Relaxed point defects in Cu3Ga3Te4Se2 (C2)

Each is one defect in a periodic cell, named by the atoms that it adds and removes. Nearby atoms may have rearranged, and its site needn't be the most stable one. Unless it was free, the lattice is the bulk crystal's, which may come from another functional.

Cu in place of one Te atom (Cu25Ga24Se16Te31, charge +1), relaxed in r2SCAN+rVV10:
96
Lattice="0 -11.7493 0 1.902 -5.8747 -11.565 17.691 2.9373 0.0205" pbc="T T T"
Se 1.906 -16.142 -11.51
Se 19.583 -7.359 -11.523
Cu 12.228 -11.661 -11.214
Cu 12.269 -5.786 -11.211
Te 4.632 -13.266 -10.972
Te 4.706 -7.306 -10.953
Ga 15.055 -8.855 -10.761
Ga 15.053 -14.732 -10.75
Te 7.625 -10.24 -10.583
Te 7.576 -4.403 -10.539
Ga 17.991 -11.737 -10.3
Ga 18.03 -5.896 -10.306
Te 10.513 -13.235 -10.179
Te 10.544 -7.359 -10.196
Cu 2.807 -5.955 -9.975
Cu 2.861 -11.774 -9.886
Se 13.427 -10.314 -9.615
Se 13.441 -4.445 -9.596
Cu 6.033 -14.577 -9.343
Cu 5.998 -8.765 -9.301
Te 16.299 -13.238 -9.001
Te 16.321 -7.375 -9
Ga 8.759 -11.848 -8.827
Ga 8.791 -6.011 -8.805
Se 1.423 -13.267 -8.662
Cu 4.296 -4.465 -8.589
Se 19.104 -4.422 -8.601
Ga 11.783 -8.899 -8.468
Ga 11.778 -3.028 -8.465
Te 4.235 -10.309 -8.297
Cu 14.567 -11.682 -7.98
Cu 14.579 -5.827 -7.973
Se 7.09 -13.263 -7.669
Se 7.103 -7.372 -7.702
Cu 17.648 -8.839 -7.392
Cu 17.616 -2.933 -7.362
Ga 2.737 -14.929 -7.267
Te 10.007 -10.288 -7.129
Te 10.013 -4.413 -7.123
Ga 2.548 -8.83 -6.959
Ga 5.388 -5.738 -6.855
Te 12.906 -13.16 -6.713
Te 12.924 -7.305 -6.702
Ga 5.451 -11.81 -6.52
Te 15.867 -10.288 -6.283
Te 15.856 -4.414 -6.283
Cu 8.284 -8.735 -6.104
Cu 8.282 -2.868 -6.072
Se 0.967 -10.293 -5.772
Se 1.05 -4.425 -5.828
Cu 11.298 -11.656 -5.405
Cu 11.307 -5.79 -5.416
Te 3.701 -13.324 -5.345
Te 3.801 -7.252 -5.322
Ga 14.113 -8.869 -4.952
Ga 14.108 -2.979 -4.973
Te 6.607 -4.37 -4.882
Te 6.658 -10.231 -4.809
Ga 17.16 -0.045 -4.58
Ga 17.085 -5.904 -4.527
Te 9.56 -7.346 -4.403
Te 9.566 -1.47 -4.392
Cu 1.976 -11.831 -4.162
Cu 1.994 -5.891 -4.143
Se 12.467 -10.304 -3.802
Se 12.485 -4.434 -3.819
Cu 5.01 -8.708 -3.583
Cu 4.992 -2.886 -3.579
Te 15.396 -1.473 -3.261
Te 15.373 -7.367 -3.203
Ga 7.758 -5.958 -3.104
Ga 7.799 -11.841 -3.045
Se 0.495 -7.366 -2.883
Se 0.487 -1.503 -2.868
Ga 10.79 -8.888 -2.672
Ga 10.822 -3.023 -2.688
Te 3.294 -10.308 -2.575
Te 3.277 -4.433 -2.464
Cu 13.615 -5.821 -2.201
Cu 13.645 0.061 -2.216
Se 6.13 -7.382 -1.919
Se 6.127 -1.516 -1.934
Cu 16.703 -8.829 -1.582
Cu 16.679 -2.947 -1.634
Te 9.032 -4.419 -1.385
Te 9.022 -10.288 -1.323
Ga 1.571 -8.861 -1.242
Ga 1.552 -2.953 -1.17
Te 11.955 -7.29 -0.93
Te 11.981 -1.411 -0.95
Ga 4.526 -0.043 -0.801
Ga 4.524 -5.948 -0.726
Te 14.901 -4.398 -0.525
Te 14.909 1.465 -0.5
Cu 7.276 -8.741 -0.29
Cu 7.334 -2.855 -0.332

Cu in place of one Te atom (Cu25Ga24Se16Te31, charge -1), relaxed in r2SCAN+rVV10:
96
Lattice="0 -11.7493 0 1.902 -5.8747 -11.565 17.691 2.9373 0.0205" pbc="T T T"
Se 19.547 -13.165 -11.538
Se 1.899 -10.267 -11.549
Cu 12.243 -11.661 -11.189
Cu 12.268 -5.779 -11.214
Te 4.646 -13.302 -10.932
Te 4.676 -7.255 -10.921
Ga 15.057 -8.836 -10.766
Ga 15.064 -14.719 -10.738
Te 7.613 -10.251 -10.571
Te 7.635 -4.421 -10.558
Ga 17.983 -11.672 -10.314
Ga 18.033 -5.882 -10.293
Te 10.511 -13.233 -10.175
Te 10.567 -7.379 -10.203
Cu 2.745 -5.88 -9.966
Cu 2.883 -11.753 -9.901
Se 13.454 -10.313 -9.603
Se 13.422 -4.42 -9.6
Cu 6.069 -14.651 -9.303
Cu 5.982 -8.751 -9.301
Te 16.327 -13.224 -9.004
Te 16.275 -7.323 -9.01
Ga 8.747 -11.861 -8.81
Ga 8.802 -6.056 -8.815
Se 19.011 -10.203 -8.681
Se 19.1 -4.412 -8.599
Ga 11.785 -8.917 -8.468
Cu 4.269 -4.491 -8.546
Ga 11.756 -3.025 -8.456
Te 4.229 -10.3 -8.28
Cu 14.585 -11.692 -7.967
Cu 14.54 -5.792 -7.966
Se 7.085 -13.272 -7.654
Se 7.22 -7.479 -7.683
Ga 2.624 -14.975 -7.495
Cu 17.58 -8.76 -7.366
Cu 17.628 -2.916 -7.333
Te 10.052 -10.337 -7.115
Te 9.994 -4.422 -7.129
Ga 5.548 -5.703 -7.041
Ga 2.567 -8.788 -6.929
Te 12.928 -13.183 -6.705
Te 12.91 -7.307 -6.704
Ga 5.404 -11.842 -6.501
Te 15.866 -10.287 -6.269
Te 15.859 -4.418 -6.275
Cu 8.34 -8.811 -6.049
Cu 8.259 -2.89 -6.047
Se 0.984 -10.278 -5.76
Se 1.03 -4.402 -5.782
Te 3.658 -13.397 -5.417
Cu 11.326 -11.694 -5.379
Te 3.859 -7.189 -5.37
Cu 11.282 -5.799 -5.42
Ga 14.114 -8.869 -4.96
Ga 14.116 -2.993 -4.959
Te 6.609 -4.416 -4.851
Te 6.646 -10.254 -4.803
Ga 17.157 -0.059 -4.562
Ga 17.11 -5.9 -4.522
Te 9.564 -7.36 -4.37
Te 9.563 -1.483 -4.381
Cu 2.023 -11.855 -4.186
Cu 2.02 -5.898 -4.144
Se 12.482 -10.307 -3.795
Se 12.465 -4.436 -3.829
Cu 4.987 -8.688 -3.624
Cu 4.973 -2.886 -3.605
Te 15.362 -7.355 -3.223
Te 15.381 -1.475 -3.246
Ga 7.75 -5.951 -3.085
Ga 7.775 -11.854 -3.047
Se 0.519 -7.356 -2.885
Se 0.492 -1.491 -2.87
Ga 10.808 -8.898 -2.668
Ga 10.807 -3.029 -2.68
Te 3.298 -10.311 -2.574
Te 3.275 -4.432 -2.443
Cu 13.601 -5.82 -2.214
Cu 13.651 0.063 -2.197
Se 6.12 -7.397 -1.916
Se 6.109 -1.536 -1.937
Cu 16.694 -8.824 -1.611
Cu 16.701 -2.943 -1.631
Te 9.043 -4.432 -1.356
Te 9.031 -10.296 -1.34
Ga 1.581 -8.861 -1.23
Ga 1.569 -2.915 -1.155
Te 11.972 -1.409 -0.952
Te 11.96 -7.294 -0.921
Ga 4.524 -0.041 -0.788
Ga 4.512 -5.971 -0.709
Te 14.879 -4.378 -0.556
Te 14.911 1.478 -0.495
Cu 7.301 -8.738 -0.308
Cu 7.32 -2.865 -0.329

Cu in place of one Te atom (Cu25Ga24Se16Te31, charge -3), loosely relaxed in r2SCAN+rVV10:
96
Lattice="0 -11.7493 0 1.902 -5.8747 -11.565 17.691 2.9373 0.0205" pbc="T T T"
Se 2.07 -16.081 -11.337
Cu 12.204 -11.632 -11.247
Cu 12.277 -5.757 -11.243
Te 4.751 -13.31 -10.907
Te 4.513 -7.115 -10.926
Ga 15.053 -8.855 -10.781
Te 7.66 -16.082 -10.657
Ga 15.083 -14.703 -10.748
Te 7.501 -10.14 -10.596
Ga 18.081 -11.661 -10.287
Ga 18.097 -5.944 -10.286
Te 10.461 -13.161 -10.196
Te 10.587 -7.365 -10.238
Cu 2.946 -11.782 -9.919
Se 13.428 -10.316 -9.634
Se 13.413 -4.383 -9.62
Cu 5.819 -8.57 -9.292
Cu 3.635 -4.521 -9.295
Cu 5.856 -14.893 -9.128
Te 16.371 -13.23 -9.011
Te 16.247 -7.325 -9.041
Ga 8.657 -11.766 -8.857
Ga 8.794 -5.992 -8.925
Se 19.039 -10.156 -8.666
Ga 11.787 -8.891 -8.474
Se 19.084 -4.576 -8.479
Ga 11.721 -2.979 -8.496
Te 4.206 -10.295 -8.266
Cu 3.679 -6.653 -8.125
Cu 14.588 -11.706 -8.017
Cu 14.537 -5.766 -7.989
Se 7.133 -7.252 -7.77
Ga 5.447 -5.114 -7.755
Se 7.066 -13.261 -7.741
Ga 2.8 -14.942 -7.546
Cu 17.516 -8.791 -7.404
Cu 17.653 -2.936 -7.313
Te 10.003 -10.264 -7.151
Te 9.992 -4.404 -7.174
Ga 2.452 -8.977 -6.798
Te 12.909 -13.159 -6.735
Te 12.933 -7.288 -6.697
Ga 5.424 -11.845 -6.535
Te 15.837 -10.323 -6.271
Te 15.845 -4.414 -6.266
Cu 8.267 -8.661 -6.182
Cu 8.23 -2.869 -6.107
Se 1.048 -4.373 -5.805
Se 18.545 -7.485 -5.653
Te 3.653 -13.342 -5.404
Cu 11.297 -11.644 -5.43
Te 3.79 -7.29 -5.428
Cu 11.277 -5.775 -5.447
Te 6.478 -4.408 -5.082
Ga 14.095 -2.976 -4.968
Te 6.656 -10.205 -4.869
Ga 14.148 -8.858 -4.942
Ga 17.175 -0.081 -4.558
Ga 17.084 -5.902 -4.488
Te 9.533 -7.32 -4.418
Te 9.55 -1.465 -4.433
Cu 2.008 -5.934 -4.225
Cu 2.009 -11.872 -4.097
Se 12.482 -10.29 -3.817
Se 12.451 -4.424 -3.828
Cu 5.018 -2.871 -3.65
Cu 4.979 -8.683 -3.637
Ga 7.656 -5.859 -3.246
Te 15.364 -1.476 -3.243
Ga 7.765 -11.811 -3.104
Te 15.388 -7.372 -3.143
Se 0.515 -7.349 -2.886
Se 18.156 1.422 -2.826
Ga 10.79 -8.865 -2.722
Ga 10.774 -3.001 -2.702
Te 3.308 -10.286 -2.571
Te 3.286 -4.439 -2.542
Cu 13.599 -5.813 -2.213
Cu 13.673 0.107 -2.189
Se 6.12 -7.33 -1.982
Se 6.128 -1.505 -1.982
Cu 16.698 -2.954 -1.635
Cu 16.805 -8.758 -1.459
Te 9.043 -10.271 -1.381
Te 8.988 -4.418 -1.426
Ga 1.609 -8.814 -1.205
Ga 1.642 -2.919 -1.165
Te 11.984 -1.4 -0.974
Te 11.942 -7.287 -0.936
Ga 4.488 -5.93 -0.76
Ga 4.502 -0.065 -0.783
Te 14.899 -4.402 -0.534
Te 14.966 1.488 -0.465
Cu 7.326 -8.665 -0.4
Cu 7.288 -2.849 -0.344
Se 0.044 -4.432 -0.012

Cu in place of one Te atom (Cu25Ga24Se16Te31, charge -2, atomic moments summing to 0.6 μB), loosely relaxed in r2SCAN+rVV10:
96
Lattice="0 -11.7493 0 1.902 -5.8747 -11.565 17.691 2.9373 0.0205" pbc="T T T"
Se 1.934 -10.305 -11.559
Se 2.063 -16.088 -11.363
Cu 12.211 -11.624 -11.247
Cu 12.276 -5.752 -11.241
Te 4.73 -13.334 -10.914
Te 4.539 -7.113 -10.933
Ga 15.063 -8.844 -10.779
Te 7.686 -16.098 -10.66
Ga 15.075 -14.703 -10.749
Te 7.522 -10.15 -10.578
Ga 18.07 -11.669 -10.305
Ga 18.085 -5.918 -10.291
Te 10.473 -13.168 -10.206
Te 10.594 -7.372 -10.242
Cu 2.942 -11.792 -9.91
Se 13.437 -10.31 -9.635
Se 13.414 -4.388 -9.614
Cu 5.83 -8.585 -9.295
Cu 3.669 -4.501 -9.291
Cu 5.903 -14.915 -9.174
Te 16.361 -13.224 -9.019
Te 16.266 -7.321 -9.03
Ga 8.684 -11.786 -8.857
Ga 8.825 -6.002 -8.915
Se 19.047 -10.196 -8.661
Ga 11.787 -8.899 -8.478
Se 1.415 -7.487 -8.512
Ga 11.725 -2.982 -8.496
Te 4.205 -10.294 -8.266
Cu 3.716 -6.644 -8.099
Cu 14.583 -11.703 -8.012
Cu 14.537 -5.776 -7.985
Se 7.137 -7.252 -7.773
Se 7.068 -13.268 -7.746
Ga 5.542 -5.104 -7.709
Ga 2.692 -15.035 -7.496
Cu 17.536 -8.803 -7.406
Cu 17.641 -2.94 -7.339
Te 9.991 -4.398 -7.169
Te 9.996 -10.265 -7.148
Ga 2.457 -8.962 -6.809
Te 12.902 -13.156 -6.736
Te 12.919 -7.291 -6.703
Ga 5.419 -11.859 -6.544
Te 15.831 -10.308 -6.272
Te 15.842 -4.413 -6.269
Cu 8.262 -8.666 -6.174
Cu 8.227 -2.869 -6.1
Se 1.004 -4.4 -5.777
Se 18.559 -7.471 -5.664
Te 3.785 -7.218 -5.466
Te 3.648 -13.377 -5.436
Cu 11.288 -11.641 -5.428
Cu 11.278 -5.769 -5.446
Te 6.487 -4.402 -5.039
Ga 14.09 -2.972 -4.972
Te 6.649 -10.218 -4.878
Ga 14.129 -8.852 -4.945
Ga 17.149 -0.059 -4.553
Ga 17.078 -5.902 -4.495
Te 9.537 -7.324 -4.425
Te 9.54 -1.458 -4.43
Cu 2.011 -5.913 -4.181
Cu 2.017 -11.888 -4.123
Se 12.473 -10.289 -3.815
Se 12.448 -4.417 -3.829
Cu 4.984 -8.662 -3.684
Cu 4.987 -2.869 -3.642
Te 15.382 -7.368 -3.151
Ga 7.686 -5.872 -3.227
Te 15.358 -1.468 -3.243
Ga 7.757 -11.811 -3.096
Se 0.512 -7.351 -2.887
Se 0.47 -1.507 -2.843
Ga 10.791 -8.861 -2.716
Ga 10.774 -2.993 -2.703
Te 3.311 -10.278 -2.6
Te 3.28 -4.433 -2.485
Cu 13.595 -5.809 -2.217
Cu 13.661 0.107 -2.19
Se 6.113 -7.331 -1.993
Se 6.106 -1.505 -1.976
Cu 16.694 -2.944 -1.636
Cu 16.793 -8.759 -1.473
Te 9.041 -10.271 -1.382
Te 8.989 -4.41 -1.423
Ga 1.598 -8.828 -1.228
Ga 1.602 -2.918 -1.15
Te 11.98 -1.398 -0.968
Te 11.942 -7.283 -0.936
Ga 4.512 -0.034 -0.793
Ga 4.511 -5.939 -0.726
Te 14.898 -4.399 -0.541
Te 14.956 1.492 -0.474
Cu 7.328 -8.656 -0.41
Cu 7.286 -2.845 -0.345

Cu in place of one Ga atom (Cu25Ga23Se16Te32, charge -2), relaxed in r2SCAN+rVV10:
96
Lattice="0 -11.7493 0 1.902 -5.8747 -11.565 17.691 2.9373 0.0205" pbc="T T T"
Cu 12.233 -11.701 -11.196
Cu 12.248 -5.789 -11.208
Te 4.712 -13.22 -11.034
Te 4.686 -7.348 -11.04
Ga 15.029 -14.745 -10.775
Ga 15.016 -8.874 -10.761
Te 7.633 -16.088 -10.603
Te 7.687 -10.268 -10.551
Ga 18.03 -11.785 -10.323
Ga 18.036 -5.922 -10.326
Te 10.527 -7.356 -10.183
Te 10.46 -13.164 -10.149
Cu 2.94 -11.777 -9.909
Cu 2.911 -5.91 -9.915
Se 13.41 -10.312 -9.605
Se 13.441 -4.449 -9.606
Cu 6.007 -8.769 -9.38
Cu 5.969 -14.631 -9.304
Te 16.294 -13.245 -9.029
Te 16.303 -7.379 -9.028
Cu 8.732 -11.845 -8.822
Ga 8.772 -5.951 -8.849
Se 1.432 -13.259 -8.676
Se 1.427 -7.396 -8.674
Ga 11.73 -2.98 -8.579
Ga 11.707 -8.935 -8.421
Te 4.272 -10.313 -8.305
Te 4.229 -4.447 -8.304
Cu 14.554 -11.694 -7.988
Cu 14.585 -5.82 -7.984
Se 7.129 -13.244 -7.747
Se 7.109 -7.378 -7.73
Cu 17.63 -8.843 -7.415
Cu 17.629 -2.962 -7.426
Te 9.973 -10.341 -7.184
Te 10.022 -4.399 -7.152
Ga 2.521 -14.726 -6.994
Ga 2.544 -8.868 -7.011
Te 12.88 -13.17 -6.744
Te 12.914 -7.285 -6.734
Ga 5.549 -11.879 -6.594
Ga 5.511 -5.926 -6.561
Te 15.851 -10.288 -6.294
Te 15.861 -4.407 -6.293
Cu 8.327 -8.73 -6.144
Cu 8.264 -2.837 -6.144
Se 0.958 -10.308 -5.785
Se 18.637 -1.495 -5.765
Cu 11.291 -11.611 -5.44
Cu 11.296 -5.783 -5.434
Te 3.728 -13.221 -5.251
Te 3.743 -7.352 -5.255
Ga 14.082 -8.853 -4.994
Ga 14.072 -2.973 -5.018
Te 6.676 -10.231 -4.848
Te 6.691 -4.364 -4.81
Ga 17.087 -5.912 -4.549
Ga 17.078 -0.036 -4.544
Te 9.567 -7.344 -4.406
Te 9.579 -1.47 -4.432
Cu 1.968 -11.775 -4.122
Cu 1.97 -5.904 -4.135
Se 12.492 -10.311 -3.814
Se 12.481 -4.432 -3.83
Cu 5.036 -8.759 -3.56
Cu 5.022 -2.882 -3.563
Te 15.345 -1.498 -3.25
Te 15.357 -7.366 -3.246
Ga 7.819 -11.818 -3.09
Ga 7.809 -5.968 -3.036
Se 0.475 -7.383 -2.896
Se 18.16 1.43 -2.87
Ga 10.818 -8.892 -2.705
Ga 10.787 -3.027 -2.715
Te 3.293 -10.304 -2.519
Te 3.288 -4.437 -2.53
Cu 13.625 -5.813 -2.212
Cu 13.624 0.054 -2.193
Se 6.162 -1.49 -1.954
Se 6.139 -7.37 -1.925
Cu 16.678 -8.83 -1.631
Cu 16.675 -2.96 -1.637
Te 9.062 -10.283 -1.361
Te 9.055 -4.406 -1.337
Ga 1.581 -8.831 -1.207
Ga 1.576 -2.976 -1.227
Te 11.968 -7.289 -0.953
Te 11.95 -1.429 -0.954
Ga 4.559 -0.047 -0.769
Ga 4.583 -5.846 -0.723
Te 14.901 -4.407 -0.507
Te 14.913 1.463 -0.505
Cu 7.37 -8.693 -0.32
Cu 7.297 -2.854 -0.326
Se 0.002 -10.298 0
Se 0.008 -4.435 -0.003

Cu in place of one Ga atom (Cu25Ga23Se16Te32, charge -1, atomic moments summing to 0.8 μB), relaxed in r2SCAN+rVV10:
96
Lattice="0 -11.7493 0 1.902 -5.8747 -11.565 17.691 2.9373 0.0205" pbc="T T T"
Cu 12.229 -11.699 -11.198
Cu 12.244 -5.792 -11.212
Te 4.705 -13.222 -11.034
Te 4.684 -7.346 -11.037
Ga 15.045 -14.746 -10.774
Ga 15.026 -8.874 -10.758
Te 7.63 -16.088 -10.603
Te 7.677 -10.262 -10.534
Ga 18.031 -11.787 -10.324
Ga 18.037 -5.924 -10.328
Te 10.529 -7.364 -10.176
Te 10.46 -13.178 -10.149
Cu 2.936 -11.777 -9.909
Cu 2.905 -5.911 -9.918
Se 13.405 -10.311 -9.605
Se 13.442 -4.452 -9.612
Cu 5.996 -8.765 -9.376
Cu 5.956 -14.638 -9.311
Te 16.295 -13.244 -9.024
Te 16.304 -7.378 -9.025
Cu 8.743 -11.847 -8.82
Ga 8.776 -5.949 -8.85
Se 1.432 -13.258 -8.676
Se 19.115 -4.456 -8.654
Ga 11.75 -2.984 -8.574
Ga 11.724 -8.93 -8.409
Te 4.265 -10.311 -8.306
Te 4.225 -4.45 -8.307
Cu 14.554 -11.693 -7.99
Cu 14.585 -5.819 -7.988
Se 7.122 -13.245 -7.772
Se 7.112 -7.379 -7.729
Cu 17.631 -8.844 -7.415
Cu 17.629 -2.962 -7.423
Te 9.967 -10.333 -7.182
Te 10.024 -4.393 -7.155
Ga 2.519 -14.725 -6.996
Ga 2.535 -8.863 -7.01
Te 12.885 -13.173 -6.739
Te 12.92 -7.281 -6.725
Ga 5.547 -11.867 -6.6
Ga 5.509 -5.926 -6.565
Te 15.853 -10.29 -6.296
Te 15.86 -4.409 -6.295
Cu 8.261 -2.834 -6.16
Cu 8.32 -8.734 -6.138
Se 0.955 -10.308 -5.784
Se 0.95 -4.434 -5.783
Cu 11.288 -11.621 -5.441
Cu 11.291 -5.783 -5.434
Te 3.735 -13.217 -5.256
Te 3.744 -7.35 -5.254
Ga 14.098 -8.852 -4.99
Ga 14.084 -2.977 -5.01
Te 6.674 -10.238 -4.84
Te 6.684 -4.349 -4.821
Ga 17.087 -5.91 -4.548
Ga 17.081 -0.037 -4.544
Te 9.566 -7.345 -4.406
Te 9.57 -1.475 -4.434
Cu 1.97 -11.775 -4.127
Cu 1.971 -5.905 -4.131
Se 12.487 -10.308 -3.822
Se 12.476 -4.433 -3.831
Cu 5.032 -8.758 -3.56
Cu 5.013 -2.882 -3.566
Te 15.358 -7.364 -3.241
Te 15.347 -1.496 -3.247
Ga 7.818 -11.825 -3.081
Ga 7.812 -5.957 -3.046
Se 0.475 -7.382 -2.895
Se 0.475 -1.506 -2.893
Ga 10.825 -8.89 -2.699
Ga 10.806 -3.019 -2.706
Te 3.295 -10.308 -2.522
Te 3.294 -4.441 -2.524
Cu 13.624 -5.812 -2.213
Cu 13.625 0.058 -2.201
Se 6.143 -7.365 -1.933
Se 6.155 -1.503 -1.946
Cu 16.681 -8.833 -1.634
Cu 16.674 -2.961 -1.637
Te 9.055 -10.282 -1.357
Te 9.053 -4.402 -1.336
Ga 1.577 -8.835 -1.213
Ga 1.574 -2.977 -1.227
Te 11.968 -7.288 -0.946
Te 11.958 -1.422 -0.948
Ga 4.555 -0.048 -0.769
Ga 4.582 -5.858 -0.72
Te 14.9 -4.409 -0.509
Te 14.917 1.46 -0.51
Cu 7.361 -8.692 -0.322
Cu 7.299 -2.851 -0.319
Se 0.002 -10.299 -0.002
Se 0.008 -4.436 -0.005

Ga in place of one Se atom (Cu24Ga25Se15Te32, charge +1), relaxed in r2SCAN+rVV10:
96
Lattice="0 -11.7493 0 1.902 -5.8747 -11.565 17.691 2.9373 0.0205" pbc="T T T"
Cu 12.241 -11.635 -11.217
Cu 12.255 -5.778 -11.22
Te 4.578 -13.282 -11.145
Te 4.653 -7.306 -11.112
Ga 15.09 -8.888 -10.784
Ga 15.023 -14.662 -10.719
Te 7.604 -16.068 -10.623
Te 7.576 -10.21 -10.63
Ga 18.04 -5.946 -10.317
Te 10.509 -13.191 -10.203
Ga 18.112 -11.965 -10.199
Te 10.521 -7.327 -10.196
Cu 2.899 -11.818 -9.909
Cu 2.915 -6.07 -9.789
Se 13.41 -10.27 -9.624
Se 13.415 -4.411 -9.619
Cu 5.921 -14.563 -9.415
Cu 5.927 -8.714 -9.371
Te 16.273 -7.349 -9.022
Te 16.174 -13.185 -8.927
Ga 8.753 -11.794 -8.859
Ga 8.762 -5.918 -8.874
Se 19.063 -10.283 -8.618
Se 19.04 -4.47 -8.604
Ga 11.779 -8.854 -8.475
Ga 11.759 -2.985 -8.487
Te 4.184 -4.388 -8.386
Te 4.213 -10.297 -8.345
Cu 14.542 -5.794 -7.998
Cu 14.456 -11.615 -7.94
Se 7.083 -13.235 -7.768
Se 7.087 -7.342 -7.77
Cu 17.589 -8.799 -7.389
Cu 17.55 -2.944 -7.416
Te 10.012 -10.25 -7.149
Te 10.014 -4.394 -7.145
Ga 2.482 -14.682 -7.02
Ga 2.51 -8.87 -6.976
Te 12.856 -13.147 -6.689
Te 12.917 -7.268 -6.699
Ga 5.488 -11.781 -6.593
Ga 5.473 -5.895 -6.618
Te 15.824 -10.26 -6.284
Te 15.807 -4.403 -6.284
Cu 8.292 -8.665 -6.163
Cu 8.28 -2.817 -6.159
Se 18.636 -1.503 -5.801
Se 18.62 -7.358 -5.746
Cu 11.273 -11.607 -5.395
Cu 11.302 -5.751 -5.411
Te 3.755 -13.227 -5.28
Te 3.743 -7.321 -5.282
Ga 14.073 -2.96 -4.969
Te 6.711 -10.221 -4.874
Ga 14.11 -8.827 -4.943
Te 6.663 -4.33 -4.865
Ga 17.065 -0.07 -4.598
Ga 17.083 -5.856 -4.545
Te 9.57 -7.325 -4.417
Te 9.564 -1.462 -4.416
Cu 2.01 -11.757 -4.165
Cu 1.974 -5.876 -4.161
Se 12.486 -10.277 -3.8
Se 12.484 -4.421 -3.796
Cu 5.108 -8.686 -3.628
Cu 5.032 -2.864 -3.57
Te 15.384 -7.316 -3.181
Te 15.355 -1.477 -3.22
Ga 7.812 -11.817 -3.076
Ga 7.818 -5.913 -3.09
Se 0.541 -1.557 -2.98
Se 0.497 -7.356 -2.928
Ga 10.816 -8.857 -2.688
Ga 10.836 -2.971 -2.692
Te 3.402 -10.279 -2.645
Te 3.308 -4.433 -2.545
Cu 13.641 -5.752 -2.154
Cu 13.664 0.126 -2.18
Se 6.175 -7.343 -1.957
Se 6.16 -1.494 -1.941
Cu 16.693 -8.992 -1.799
Cu 16.666 -2.992 -1.65
Te 9.063 -10.271 -1.363
Ga 1.481 -9.045 -1.373
Te 9.066 -4.373 -1.37
Ga 1.556 -3.016 -1.251
Te 11.962 -7.255 -0.94
Te 12.01 -1.38 -0.93
Ga 4.505 -5.964 -0.784
Ga 4.558 0.004 -0.84
Te 14.99 -4.47 -0.429
Te 14.95 1.532 -0.445
Cu 7.338 -8.706 -0.35
Cu 7.329 -2.841 -0.329
Ga 17.668 -7.595 0.014
Se 17.687 -1.505 0.009

Ga in place of one Se atom (Cu24Ga25Se15Te32, charge -1), relaxed in r2SCAN+rVV10:
96
Lattice="0 -11.7493 0 1.902 -5.8747 -11.565 17.691 2.9373 0.0205" pbc="T T T"
Cu 12.265 -11.669 -11.213
Cu 12.243 -5.795 -11.22
Te 4.691 -7.361 -11.02
Te 4.522 -13.23 -10.929
Ga 15.068 -14.723 -10.758
Ga 15.086 -8.912 -10.828
Te 7.6 -16.082 -10.592
Te 7.622 -10.256 -10.583
Ga 18.24 -11.726 -10.288
Ga 18.021 -5.867 -10.335
Te 10.523 -13.219 -10.188
Te 10.511 -7.349 -10.187
Cu 2.864 -11.533 -9.933
Cu 2.939 -5.881 -9.911
Se 13.447 -10.317 -9.619
Se 13.419 -4.433 -9.626
Cu 5.912 -14.645 -9.313
Cu 6.007 -8.742 -9.326
Te 16.357 -13.234 -9.087
Te 16.269 -7.338 -9.075
Ga 8.757 -11.851 -8.821
Ga 8.758 -5.939 -8.847
Ga 19.113 -10.086 -8.667
Se 19.115 -4.426 -8.658
Ga 11.783 -8.907 -8.503
Ga 11.788 -3.008 -8.488
Te 4.277 -10.267 -8.254
Te 4.18 -4.42 -8.242
Cu 14.633 -11.703 -8.022
Cu 14.539 -5.814 -8.002
Se 7.088 -13.262 -7.711
Se 7.124 -7.362 -7.703
Cu 17.681 -8.597 -7.387
Cu 17.603 -2.949 -7.422
Te 10.024 -10.289 -7.14
Te 10.022 -4.4 -7.144
Ga 2.275 -14.663 -7.047
Ga 2.521 -8.8 -6.996
Te 12.948 -13.149 -6.747
Te 12.913 -7.317 -6.736
Ga 5.476 -5.908 -6.572
Ga 5.449 -11.852 -6.507
Te 16.012 -10.283 -6.403
Te 15.849 -4.426 -6.313
Cu 8.294 -8.738 -6.115
Cu 8.288 -2.849 -6.112
Se 0.998 -10.232 -5.705
Se 0.962 -4.555 -5.706
Cu 11.322 -11.671 -5.435
Cu 11.287 -5.81 -5.441
Te 3.755 -13.31 -5.212
Te 3.758 -7.346 -5.226
Ga 14.188 -8.894 -5.065
Ga 14.108 -2.989 -5.006
Te 6.674 -10.243 -4.818
Te 6.689 -4.37 -4.805
Ga 17.107 -0.104 -4.594
Ga 17.08 -5.863 -4.513
Te 9.557 -7.356 -4.395
Te 9.577 -1.467 -4.408
Cu 2.036 -11.792 -4.134
Cu 1.98 -5.956 -4.036
Se 12.523 -10.307 -3.87
Se 12.463 -4.431 -3.872
Cu 5.038 -8.761 -3.541
Cu 5.056 -2.903 -3.506
Te 15.349 -7.38 -3.282
Te 15.334 -1.479 -3.262
Ga 7.81 -11.832 -3.058
Ga 7.793 -5.967 -3.034
Se 18.177 1.415 -2.949
Se 18.151 -4.453 -2.802
Ga 10.848 -8.903 -2.722
Ga 10.826 -3.022 -2.711
Te 3.299 -10.293 -2.501
Te 3.302 -4.446 -2.484
Cu 13.594 -5.835 -2.275
Cu 13.6 0.052 -2.222
Se 6.11 -7.371 -1.892
Se 6.166 -1.495 -1.902
Cu 16.665 -8.901 -1.73
Cu 16.609 -2.97 -1.628
Te 9.071 -10.28 -1.367
Te 9.069 -4.411 -1.354
Ga 1.564 -2.928 -1.259
Ga 1.518 -8.916 -1.177
Te 11.965 -7.304 -0.961
Te 11.955 -1.428 -0.951
Ga 4.53 -0.049 -0.761
Ga 4.447 -5.959 -0.692
Te 14.88 -4.492 -0.564
Te 14.884 1.463 -0.539
Cu 7.335 -8.728 -0.333
Cu 7.334 -2.87 -0.321
Se 17.664 -7.487 -0.057
Se 17.649 -1.421 -0.056
